Relaxed surfaces of ZnS (F-43m)

Miller indices refer to the conventional cell with roughly a = 5.4 Å. A slab's termination, or an adsorbate's site, needn't be the most stable one. Unless it was free, the lattice is the bulk crystal's, which may come from another functional.

A (110) slab (11 S and 11 Zn atoms), relaxed in r2SCAN+rVV10 with the first 6 atoms held:
22
Lattice="3.7977 0 0 0 5.3708 0 0 0 32.9287" pbc="T T F"
Zn 0 0 14.565
S 1.899 1.343 14.565
Zn 1.899 2.685 16.464
S 0 4.028 16.464
Zn 0 0 18.363
S 1.899 1.343 18.363
S 1.899 1.423 6.836
Zn 0 0.362 7.402
Zn 1.899 2.668 8.78
S 0 4.016 8.891
S 1.899 1.351 10.745
Zn 0 5.369 10.8
Zn 1.899 2.675 12.655
S 0 4.02 12.677
Zn 1.899 2.675 20.274
S 0 4.02 20.251
Zn 0 5.369 22.129
S 1.899 1.351 22.184
S 0 4.016 24.038
Zn 1.899 2.668 24.149
Zn 0 0.362 25.527
S 1.899 1.423 26.093
